Relaxed crystal structures

AgGe2Si21O48 (P1), relaxed in r2SCAN:
{"group": "P1", "cell": {"a": 9.884, "b": 9.831, "c": 10.911, "alpha": 90.28, "beta": 90.05, "gamma": 60.87}, "sites": [["Ag", "1a", 0.2282, 0.0227, 0.3411], ["Ge", "1a", 0.7546, 0.2433, 0.6722], ["Ge", "1a", 0.0038, 0.7667, 0.0007], ["Si", "1a", 0.7417, -0.0033, 0.3343], ["Si", "1a", 0.2639, 0.7387, 0.6651], ["Si", "1a", -0.0015, 0.2685, 0.0001], ["Si", "1a", 0.2336, 0.003, 0.8336], ["Si", "1a", 0.7676, 0.2359, 0.1683], ["Si", "1a", 0.0059, 0.7558, 0.4986], ["Si", "1a", 0.7365, -0.0037, 0.8331], ["Si", "1a", 0.2728, 0.7251, 0.1698], ["Si", "1a", -0.0145, 0.281, 0.5065], ["Si", "1a", 0.7293, 0.5051, 0.3355], ["Si", "1a", 0.7789, 0.7215, 0.6726], ["Si", "1a", 0.4972, 0.7727, 0.0031], ["Si", "1a", 0.2658, 0.2342, 0.6595], ["Si", "1a", 0.2349, 0.4905, 0.3274], ["Si", "1a", 0.5059, 0.2679, 0.9931], ["Si", "1a", 0.7288, 0.5024, 0.8407], ["Si", "1a", 0.7617, 0.7375, 0.1679], ["Si", "1a", 0.5097, 0.7635, 0.5057], ["Si", "1a", 0.2642, 0.2384, 0.151], ["Si", "1a", 0.2402, 0.4983, 0.827], ["Si", "1a", 0.5006, 0.2654, 0.4945], ["O", "1a", 0.2214, 0.8202, 0.2987], ["O", "1a", 0.9265, 0.2355, 0.6297], ["O", "1a", 0.8629, 0.9418, 0.9422], ["O", "1a", 0.7926, 0.0604, 0.7181], ["O", "1a", 0.016, 0.1456, 0.4056], ["O", "1a", 0.1451, 0.8019, 0.0617], ["O", "1a", 0.6813, 0.3755, 0.7918], ["O", "1a", 0.9285, 0.7006, 0.1144], ["O", "1a", 0.3998, 0.9415, 0.4602], ["O", "1a", 0.2927, 0.0643, 0.1805], ["O", "1a", 0.0776, 0.6274, 0.8856], ["O", "1a", 0.6266, 0.3089, 0.5506], ["O", "1a", 0.7057, 0.3677, 0.2755], ["O", "1a", 0.9371, 0.6963, 0.6091], ["O", "1a", 0.3667, 0.9286, 0.9376], ["O", "1a", 0.2888, 0.0778, 0.7254], ["O", "1a", 0.079, 0.6217, 0.3931], ["O", "1a", 0.6399, 0.2909, 0.059], ["O", "1a", 0.2037, 0.8698, 0.7724], ["O", "1a", 0.929, 0.212, 0.1111], ["O", "1a", 0.8729, 0.9146, 0.4384], ["O", "1a", 0.7969, 0.0735, 0.2278], ["O", "1a", 0.0745, 0.1336, 0.8964], ["O", "1a", 0.1353, 0.7908, 0.5584], ["O", "1a", 0.4246, 0.714, 0.6079], ["O", "1a", 0.8609, 0.4264, 0.9439], ["O", "1a", 0.7054, 0.8683, 0.2738], ["O", "1a", 0.5828, 0.1283, 0.3947], ["O", "1a", 0.1279, 0.3112, 0.0497], ["O", "1a", 0.2966, 0.5749, 0.7223], ["O", "1a", 0.4301, 0.7099, 0.112], ["O", "1a", 0.858, 0.4422, 0.4449], ["O", "1a", 0.72, 0.8511, 0.7812], ["O", "1a", 0.5758, 0.1332, 0.8883], ["O", "1a", 0.141, 0.2856, 0.5472], ["O", "1a", 0.2881, 0.5596, 0.2127], ["O", "1a", 0.569, 0.6376, 0.395], ["O", "1a", 0.7972, 0.5629, 0.7314], ["O", "1a", 0.6324, 0.8007, 0.0607], ["O", "1a", 0.4272, 0.2089, 0.6024], ["O", "1a", 0.2101, 0.3502, 0.2718], ["O", "1a", 0.3743, 0.4259, 0.9305], ["O", "1a", 0.5723, 0.6413, 0.8974], ["O", "1a", 0.7845, 0.5776, 0.2268], ["O", "1a", 0.6519, 0.7759, 0.5653], ["O", "1a", 0.4247, 0.2181, 0.0987], ["O", "1a", 0.2078, 0.3681, 0.7639], ["O", "1a", 0.3693, 0.4205, 0.4296]]}

Ge2OsSi21O48 (P1), relaxed in r2SCAN:
{"group": "P1", "cell": {"a": 9.879, "b": 9.8, "c": 10.954, "alpha": 90.06, "beta": 89.86, "gamma": 60.38}, "sites": [["Os", "1a", 0.2427, 0.0128, 0.3471], ["Ge", "1a", 0.7565, 0.2426, 0.6734], ["Ge", "1a", 0.0014, 0.7631, -0.0019], ["Si", "1a", 0.7384, -0.003, 0.3356], ["Si", "1a", 0.2641, 0.738, 0.6665], ["Si", "1a", -0.0007, 0.2652, 0.0023], ["Si", "1a", 0.2369, 0.0017, 0.8343], ["Si", "1a", 0.7643, 0.2326, 0.1655], ["Si", "1a", 0.0026, 0.7616, 0.5026], ["Si", "1a", 0.7332, -0.0017, 0.834], ["Si", "1a", 0.2607, 0.7471, 0.1661], ["Si", "1a", -0.0041, 0.2647, 0.5061], ["Si", "1a", 0.7345, 0.4965, 0.3334], ["Si", "1a", 0.7791, 0.7222, 0.6761], ["Si", "1a", 0.4988, 0.7755, 0.007], ["Si", "1a", 0.2693, 0.2307, 0.6593], ["Si", "1a", 0.2348, 0.5024, 0.3309], ["Si", "1a", 0.5006, 0.2694, 0.9928], ["Si", "1a", 0.7289, 0.5021, 0.8438], ["Si", "1a", 0.7644, 0.7354, 0.1704], ["Si", "1a", 0.5161, 0.7564, 0.5087], ["Si", "1a", 0.2655, 0.2397, 0.1573], ["Si", "1a", 0.2338, 0.4985, 0.8266], ["Si", "1a", 0.5007, 0.2676, 0.4955], ["O", "1a", 0.1686, 0.8908, 0.2605], ["O", "1a", 0.9291, 0.2332, 0.6309], ["O", "1a", 0.8565, 0.9425, 0.9451], ["O", "1a", 0.795, 0.0589, 0.7206], ["O", "1a", 0.043, 0.1107, 0.4194], ["O", "1a", 0.1555, 0.7855, 0.044], ["O", "1a", 0.6815, 0.3761, 0.7925], ["O", "1a", 0.9323, 0.7002, 0.1186], ["O", "1a", 0.3997, 0.935, 0.4586], ["O", "1a", 0.2978, 0.0657, 0.1977], ["O", "1a", 0.0654, 0.6261, 0.8807], ["O", "1a", 0.6305, 0.3059, 0.5503], ["O", "1a", 0.7036, 0.3647, 0.2726], ["O", "1a", 0.9373, 0.6997, 0.6139], ["O", "1a", 0.3688, 0.9317, 0.9393], ["O", "1a", 0.2944, 0.0725, 0.7246], ["O", "1a", 0.0747, 0.6281, 0.3971], ["O", "1a", 0.6354, 0.2919, 0.0572], ["O", "1a", 0.2071, 0.8682, 0.7739], ["O", "1a", 0.9271, 0.2058, 0.109], ["O", "1a", 0.8661, 0.9212, 0.4433], ["O", "1a", 0.7921, 0.0705, 0.2259], ["O", "1a", 0.0763, 0.1341, 0.8957], ["O", "1a", 0.1355, 0.7939, 0.5592], ["O", "1a", 0.4266, 0.7102, 0.6087], ["O", "1a", 0.862, 0.4256, 0.9464], ["O", "1a", 0.7064, 0.8635, 0.279], ["O", "1a", 0.5767, 0.1324, 0.3927], ["O", "1a", 0.1276, 0.3046, 0.0576], ["O", "1a", 0.2932, 0.5745, 0.7234], ["O", "1a", 0.4273, 0.7225, 0.1188], ["O", "1a", 0.8707, 0.4211, 0.4358], ["O", "1a", 0.7149, 0.854, 0.7827], ["O", "1a", 0.5704, 0.1385, 0.8853], ["O", "1a", 0.1473, 0.278, 0.5458], ["O", "1a", 0.2872, 0.5847, 0.2274], ["O", "1a", 0.5769, 0.6303, 0.3988], ["O", "1a", 0.7967, 0.5633, 0.7346], ["O", "1a", 0.6366, 0.8011, 0.0621], ["O", "1a", 0.4309, 0.2074, 0.6037], ["O", "1a", 0.2135, 0.3635, 0.2694], ["O", "1a", 0.3638, 0.429, 0.9334], ["O", "1a", 0.5721, 0.6405, 0.9033], ["O", "1a", 0.7866, 0.5733, 0.2259], ["O", "1a", 0.6538, 0.7751, 0.5674], ["O", "1a", 0.4258, 0.2124, 0.0981], ["O", "1a", 0.2066, 0.3655, 0.7629], ["O", "1a", 0.3673, 0.427, 0.435]]}

Ge2OsSi21O48 (C2), relaxed in r2SCAN:
{"group": "C2", "cell": {"a": 16.88, "b": 9.925, "c": 11.05, "beta": 90.07}, "sites": [["Ge", "4c", 0.1204, 0, 0.6602], ["Os", "2a", 0, 0.3702, 0], ["Si", "2a", 0, 0.8605, 0], ["Si", "2b", 0, 0.3594, 0.5], ["Si", "2b", 0, 0.8544, 0.5], ["Si", "4c", 0.1144, 0.5085, 0.6723], ["Si", "4c", 0.1178, 0.5139, 0.1771], ["Si", "4c", 0.1198, 0.0022, 0.1692], ["Si", "4c", 0.1269, 0.2541, 0.8224], ["Si", "4c", 0.1318, 0.2546, 0.3312], ["Si", "4c", 0.1333, 0.7555, 0.8369], ["Si", "4c", 0.1368, 0.7592, 0.3427], ["Si", "4c", 0.2479, 0.1076, 0.9983], ["Si", "4c", 0.2498, 0.6052, 0.5078], ["O", "4c", 0.0278, 0.4753, 0.133], ["O", "4c", 0.0279, 0.9469, 0.613], ["O", "4c", 0.0351, 0.4543, 0.6067], ["O", "4c", 0.0384, 0.9511, 0.1068], ["O", "4c", 0.043, 0.2395, 0.8936], ["O", "4c", 0.066, 0.2641, 0.4373], ["O", "4c", 0.0669, 0.7649, 0.9413], ["O", "4c", 0.0728, 0.7641, 0.4517], ["O", "4c", 0.1019, 0.6564, 0.7307], ["O", "4c", 0.1057, 0.1501, 0.2262], ["O", "4c", 0.1059, 0.6581, 0.2391], ["O", "4c", 0.115, 0.1671, 0.7005], ["O", "4c", 0.143, 0.4079, 0.7798], ["O", "4c", 0.147, 0.4014, 0.2724], ["O", "4c", 0.1487, 0.9035, 0.2779], ["O", "4c", 0.1521, 0.9035, 0.7816], ["O", "4c", 0.1803, 0.517, 0.5672], ["O", "4c", 0.182, 0.524, 0.0687], ["O", "4c", 0.187, 0.0058, 0.0642], ["O", "4c", 0.1866, 0.9953, 0.5405], ["O", "4c", 0.2012, 0.2014, 0.9017], ["O", "4c", 0.2137, 0.2033, 0.3902], ["O", "4c", 0.2141, 0.7015, 0.8973], ["O", "4c", 0.2181, 0.6991, 0.3977]]}

Ge2TcSi21O48 (P1), relaxed in r2SCAN:
{"group": "P1", "cell": {"a": 9.868, "b": 9.797, "c": 10.886, "alpha": 90.14, "beta": 89.93, "gamma": 61.1}, "sites": [["Tc", "1a", 0.2272, 0.0206, 0.3499], ["Ge", "1a", 0.7547, 0.2418, 0.6716], ["Ge", "1a", 0.0033, 0.7675, 0.0013], ["Si", "1a", 0.7402, -0.004, 0.3351], ["Si", "1a", 0.2648, 0.737, 0.6664], ["Si", "1a", -0.0022, 0.2679, -0.0007], ["Si", "1a", 0.234, 0.0022, 0.8338], ["Si", "1a", 0.764, 0.2349, 0.1667], ["Si", "1a", 0.0063, 0.7584, 0.4986], ["Si", "1a", 0.7342, -0.005, 0.8334], ["Si", "1a", 0.2706, 0.7334, 0.1699], ["Si", "1a", -0.0155, 0.2804, 0.5036], ["Si", "1a", 0.7278, 0.5031, 0.3344], ["Si", "1a", 0.7777, 0.722, 0.6706], ["Si", "1a", 0.4987, 0.7734, 0.0021], ["Si", "1a", 0.2638, 0.2344, 0.6584], ["Si", "1a", 0.2351, 0.4947, 0.3265], ["Si", "1a", 0.5016, 0.2643, 0.9941], ["Si", "1a", 0.7298, 0.5021, 0.8393], ["Si", "1a", 0.7614, 0.7371, 0.1685], ["Si", "1a", 0.5106, 0.7604, 0.5057], ["Si", "1a", 0.2616, 0.2361, 0.1552], ["Si", "1a", 0.2362, 0.4972, 0.8275], ["Si", "1a", 0.4996, 0.2672, 0.4939], ["O", "1a", 0.2176, 0.8411, 0.2914], ["O", "1a", 0.928, 0.2294, 0.6255], ["O", "1a", 0.8607, 0.9416, 0.9421], ["O", "1a", 0.79, 0.0593, 0.7174], ["O", "1a", 0.0234, 0.1472, 0.3977], ["O", "1a", 0.1441, 0.8051, 0.0599], ["O", "1a", 0.6832, 0.3733, 0.792], ["O", "1a", 0.9288, 0.7019, 0.117], ["O", "1a", 0.3933, 0.9339, 0.4546], ["O", "1a", 0.2802, 0.0679, 0.1942], ["O", "1a", 0.0746, 0.6275, 0.8862], ["O", "1a", 0.6265, 0.3097, 0.5501], ["O", "1a", 0.7044, 0.3647, 0.2755], ["O", "1a", 0.9364, 0.6989, 0.609], ["O", "1a", 0.368, 0.9301, 0.9372], ["O", "1a", 0.2879, 0.0764, 0.7232], ["O", "1a", 0.0792, 0.6243, 0.3936], ["O", "1a", 0.6345, 0.2906, 0.059], ["O", "1a", 0.2049, 0.8671, 0.7744], ["O", "1a", 0.9244, 0.2118, 0.1083], ["O", "1a", 0.8733, 0.9178, 0.4386], ["O", "1a", 0.7942, 0.0715, 0.2261], ["O", "1a", 0.0745, 0.133, 0.8954], ["O", "1a", 0.137, 0.7929, 0.5582], ["O", "1a", 0.4268, 0.7118, 0.6104], ["O", "1a", 0.8631, 0.427, 0.9418], ["O", "1a", 0.7049, 0.8649, 0.2775], ["O", "1a", 0.5812, 0.1279, 0.3953], ["O", "1a", 0.1277, 0.3079, 0.0519], ["O", "1a", 0.2947, 0.5732, 0.7226], ["O", "1a", 0.431, 0.7104, 0.1105], ["O", "1a", 0.8566, 0.4416, 0.4437], ["O", "1a", 0.718, 0.8492, 0.7812], ["O", "1a", 0.573, 0.1309, 0.8882], ["O", "1a", 0.1424, 0.2821, 0.5433], ["O", "1a", 0.287, 0.567, 0.2136], ["O", "1a", 0.5682, 0.6341, 0.3953], ["O", "1a", 0.7966, 0.5614, 0.7271], ["O", "1a", 0.6335, 0.8026, 0.0603], ["O", "1a", 0.425, 0.2113, 0.6023], ["O", "1a", 0.2093, 0.3542, 0.2723], ["O", "1a", 0.3693, 0.4218, 0.9313], ["O", "1a", 0.5744, 0.6419, 0.8961], ["O", "1a", 0.7822, 0.5761, 0.2248], ["O", "1a", 0.6507, 0.7787, 0.5628], ["O", "1a", 0.4237, 0.2099, 0.1001], ["O", "1a", 0.2014, 0.3689, 0.7623], ["O", "1a", 0.3699, 0.4228, 0.4288]]}

Ge2IrSi21O48 (C2), relaxed in r2SCAN:
{"group": "C2", "cell": {"a": 16.902, "b": 9.878, "c": 11.028, "beta": 90.12}, "sites": [["Ge", "4c", 0.1196, 0, 0.338], ["Ir", "2a", 0, 0.6245, 0], ["Si", "2a", 0, 0.1414, 0], ["Si", "2b", 0, 0.1467, 0.5], ["Si", "2b", 0, 0.6423, 0.5], ["Si", "4c", 0.1143, 0.4932, 0.3278], ["Si", "4c", 0.1191, 0.4896, 0.8207], ["Si", "4c", 0.1194, 0.9977, 0.8318], ["Si", "4c", 0.1284, 0.7465, 0.1742], ["Si", "4c", 0.1332, 0.246, 0.163], ["Si", "4c", 0.1327, 0.7468, 0.668], ["Si", "4c", 0.1369, 0.2414, 0.658], ["Si", "4c", 0.2494, 0.3978, 0.4933], ["Si", "4c", 0.2492, 0.8948, 0.0024], ["O", "4c", 0.0277, 0.0539, 0.3868], ["O", "4c", 0.029, 0.537, 0.8572], ["O", "4c", 0.0351, 0.547, 0.3934], ["O", "4c", 0.0382, 0.051, 0.8927], ["O", "4c", 0.0491, 0.7666, 0.0923], ["O", "4c", 0.0663, 0.7378, 0.5623], ["O", "4c", 0.0665, 0.2388, 0.0584], ["O", "4c", 0.0726, 0.2375, 0.549], ["O", "4c", 0.1022, 0.3436, 0.2709], ["O", "4c", 0.1055, 0.8484, 0.7753], ["O", "4c", 0.1065, 0.3428, 0.7625], ["O", "4c", 0.1127, 0.8326, 0.2964], ["O", "4c", 0.1424, 0.5917, 0.2179], ["O", "4c", 0.1486, 0.096, 0.7224], ["O", "4c", 0.1514, 0.0963, 0.2162], ["O", "4c", 0.1508, 0.5984, 0.7235], ["O", "4c", 0.1803, 0.4816, 0.9338], ["O", "4c", 0.1803, 0.4873, 0.4334], ["O", "4c", 0.1863, 0.9946, 0.9377], ["O", "4c", 0.1866, 0.0066, 0.4569], ["O", "4c", 0.2061, 0.8004, 0.1028], ["O", "4c", 0.2138, 0.3008, 0.103], ["O", "4c", 0.2139, 0.8011, 0.6098], ["O", "4c", 0.2178, 0.3021, 0.6025]]}

AuGe2Si21O48 (C2), relaxed in r2SCAN:
{"group": "C2", "cell": {"a": 17.229, "b": 9.86, "c": 11.081, "beta": 91.11}, "sites": [["Au", "2a", 0, 0, 0], ["Ge", "4c", 0.1136, 0.3723, 0.3217], ["Si", "2a", 0, 0.5163, 0], ["Si", "2b", 0, 0.0288, 0.5], ["Si", "2b", 0, 0.5126, 0.5], ["Si", "4c", 0.1199, 0.8774, 0.3469], ["Si", "4c", 0.1195, 0.8888, 0.81], ["Si", "4c", 0.1226, 0.3746, 0.8408], ["Si", "4c", 0.1301, 0.6355, 0.1643], ["Si", "4c", 0.1319, 0.6242, 0.6655], ["Si", "4c", 0.1369, 0.1308, 0.6622], ["Si", "4c", 0.1454, 0.1097, 0.1739], ["Si", "4c", 0.2443, 0.7736, 0.9888], ["Si", "4c", 0.2487, 0.7648, 0.5111], ["O", "4c", 0.0275, 0.4203, 0.3871], ["O", "4c", 0.0392, 0.9341, 0.3982], ["O", "4c", 0.0422, 0.418, 0.9041], ["O", "4c", 0.0422, 0.9749, 0.8392], ["O", "4c", 0.0596, 0.6183, 0.0677], ["O", "4c", 0.0658, 0.1237, 0.5637], ["O", "4c", 0.0713, 0.6032, 0.5525], ["O", "4c", 0.0946, 0.2228, 0.2427], ["O", "4c", 0.0991, 0.7417, 0.7522], ["O", "4c", 0.1015, 0.0364, 0.0592], ["O", "4c", 0.1051, 0.7414, 0.2683], ["O", "4c", 0.1142, 0.2315, 0.7716], ["O", "4c", 0.1449, 0.4875, 0.7424], ["O", "4c", 0.1496, 0.4888, 0.2211], ["O", "4c", 0.1608, 0.9812, 0.7092], ["O", "4c", 0.165, 0.9867, 0.2642], ["O", "4c", 0.1766, 0.8529, 0.4615], ["O", "4c", 0.1791, 0.8659, 0.9232], ["O", "4c", 0.1839, 0.361, 0.434], ["O", "4c", 0.188, 0.3646, 0.9483], ["O", "4c", 0.2062, 0.6857, 0.0952], ["O", "4c", 0.2151, 0.1834, 0.5998], ["O", "4c", 0.216, 0.6646, 0.6135], ["O", "4c", 0.2216, 0.1761, 0.116]]}

AuGe2Si21O48 (C2), relaxed in PBE0:
{"group": "C2", "cell": {"a": 17.485, "b": 9.921, "c": 11.165, "beta": 90.98}, "sites": [["Au", "2a", 0, 0, 0], ["Ge", "4c", 0.1165, 0.3805, 0.3209], ["Si", "2a", 0, 0.5185, 0], ["Si", "2b", 0, 0.0337, 0.5], ["Si", "2b", 0, 0.515, 0.5], ["Si", "4c", 0.1213, 0.8879, 0.3466], ["Si", "4c", 0.1228, 0.8971, 0.8103], ["Si", "4c", 0.1239, 0.3806, 0.8413], ["Si", "4c", 0.1267, 0.6458, 0.1639], ["Si", "4c", 0.1297, 0.6305, 0.6667], ["Si", "4c", 0.1347, 0.1386, 0.6609], ["Si", "4c", 0.1435, 0.1178, 0.1734], ["Si", "4c", 0.244, 0.7774, 0.989], ["Si", "4c", 0.2477, 0.7667, 0.512], ["O", "4c", 0.0336, 0.4218, 0.3941], ["O", "4c", 0.0422, 0.9404, 0.4022], ["O", "4c", 0.0468, 0.4205, 0.9116], ["O", "4c", 0.0478, 0.9812, 0.8461], ["O", "4c", 0.0545, 0.6199, 0.0752], ["O", "4c", 0.0627, 0.1279, 0.5676], ["O", "4c", 0.0665, 0.6064, 0.5607], ["O", "4c", 0.0963, 0.032, 0.0708], ["O", "4c", 0.0957, 0.238, 0.2348], ["O", "4c", 0.1019, 0.7521, 0.7513], ["O", "4c", 0.105, 0.7591, 0.2615], ["O", "4c", 0.1138, 0.2417, 0.7681], ["O", "4c", 0.1427, 0.4978, 0.7469], ["O", "4c", 0.1485, 0.5057, 0.2278], ["O", "4c", 0.16, 0.9919, 0.7092], ["O", "4c", 0.1642, 0.0042, 0.2707], ["O", "4c", 0.1787, 0.854, 0.4558], ["O", "4c", 0.1845, 0.8729, 0.9179], ["O", "4c", 0.1904, 0.3622, 0.4228], ["O", "4c", 0.1915, 0.3656, 0.9417], ["O", "4c", 0.1995, 0.6907, 0.0875], ["O", "4c", 0.2098, 0.1901, 0.5939], ["O", "4c", 0.2109, 0.6642, 0.607], ["O", "4c", 0.2175, 0.1779, 0.1085]]}

PdGe2Si21O48 (C2), relaxed in r2SCAN:
{"group": "C2", "cell": {"a": 17.125, "b": 9.894, "c": 10.964, "beta": 90.67}, "sites": [["Pd", "2a", 0, 0, 0], ["Ge", "4c", 0.1147, 0.3446, 0.3274], ["Si", "2a", 0, 0.4877, 0], ["Si", "2b", 0, 0.4909, 0.5], ["Si", "2b", 0, 0.9987, 0.5], ["Si", "4c", 0.1148, 0.8538, 0.8179], ["Si", "4c", 0.1189, 0.8483, 0.3387], ["Si", "4c", 0.1234, 0.3462, 0.8395], ["Si", "4c", 0.1313, 0.6018, 0.1653], ["Si", "4c", 0.1332, 0.5956, 0.6654], ["Si", "4c", 0.1358, 0.0996, 0.6648], ["Si", "4c", 0.1459, 0.09, 0.1689], ["Si", "4c", 0.2423, 0.7478, 0.991], ["Si", "4c", 0.2492, 0.7395, 0.5043], ["O", "4c", 0.0267, 0.3984, 0.3857], ["O", "4c", 0.0306, 0.9248, 0.8462], ["O", "4c", 0.0389, 0.9046, 0.3962], ["O", "4c", 0.0421, 0.3907, 0.9018], ["O", "4c", 0.0614, 0.5872, 0.0665], ["O", "4c", 0.0661, 0.0937, 0.5632], ["O", "4c", 0.072, 0.5808, 0.5515], ["O", "4c", 0.0974, 0.1908, 0.2564], ["O", "4c", 0.0993, 0.706, 0.7598], ["O", "4c", 0.1019, 0.0588, 0.0395], ["O", "4c", 0.1043, 0.7051, 0.2712], ["O", "4c", 0.1121, 0.2015, 0.7736], ["O", "4c", 0.1471, 0.4552, 0.7366], ["O", "4c", 0.1519, 0.4551, 0.221], ["O", "4c", 0.1543, 0.9504, 0.7173], ["O", "4c", 0.1583, 0.9505, 0.2418], ["O", "4c", 0.1721, 0.839, 0.9356], ["O", "4c", 0.1798, 0.8319, 0.4509], ["O", "4c", 0.182, 0.3365, 0.4455], ["O", "4c", 0.1894, 0.3389, 0.9471], ["O", "4c", 0.2089, 0.6528, 0.0979], ["O", "4c", 0.2162, 0.148, 0.6038], ["O", "4c", 0.2162, 0.6445, 0.612], ["O", "4c", 0.2264, 0.1584, 0.1233]]}

PtGe2Si21O48 (C2), no spin, relaxed in r2SCAN:
{"group": "C2", "cell": {"a": 16.805, "b": 9.906, "c": 11.065, "beta": 90.15}, "sites": [["Pt", "2a", 0, 0, 0], ["Ge", "4c", 0.1191, 0.3823, 0.338], ["Si", "2a", 0, 0.523, 0], ["Si", "2b", 0, 0.0233, 0.5], ["Si", "2b", 0, 0.5283, 0.5], ["Si", "4c", 0.1145, 0.8748, 0.328], ["Si", "4c", 0.1187, 0.8702, 0.8199], ["Si", "4c", 0.1197, 0.3808, 0.8311], ["Si", "4c", 0.1251, 0.1272, 0.1753], ["Si", "4c", 0.1328, 0.1288, 0.6685], ["Si", "4c", 0.1337, 0.6277, 0.1632], ["Si", "4c", 0.1371, 0.6236, 0.657], ["Si", "4c", 0.2479, 0.2752, 0.0021], ["Si", "4c", 0.25, 0.2789, 0.5068], ["O", "4c", 0.0265, 0.4363, 0.3861], ["O", "4c", 0.027, 0.9164, 0.8542], ["O", "4c", 0.035, 0.928, 0.3939], ["O", "4c", 0.0381, 0.4328, 0.8928], ["O", "4c", 0.0409, 0.1431, 0.1036], ["O", "4c", 0.0663, 0.1188, 0.5629], ["O", "4c", 0.0668, 0.6201, 0.0585], ["O", "4c", 0.0736, 0.6188, 0.5468], ["O", "4c", 0.1026, 0.7261, 0.27], ["O", "4c", 0.1052, 0.7253, 0.7596], ["O", "4c", 0.1064, 0.2323, 0.7741], ["O", "4c", 0.1124, 0.2156, 0.2964], ["O", "4c", 0.1431, 0.9742, 0.2196], ["O", "4c", 0.1489, 0.4795, 0.7225], ["O", "4c", 0.1507, 0.9814, 0.7258], ["O", "4c", 0.1517, 0.4788, 0.2173], ["O", "4c", 0.1804, 0.8585, 0.932], ["O", "4c", 0.1805, 0.8683, 0.4338], ["O", "4c", 0.1852, 0.3873, 0.4583], ["O", "4c", 0.1871, 0.3784, 0.9366], ["O", "4c", 0.2009, 0.1818, 0.0987], ["O", "4c", 0.2145, 0.181, 0.6094], ["O", "4c", 0.2148, 0.6812, 0.1027], ["O", "4c", 0.2188, 0.6848, 0.6034]]}
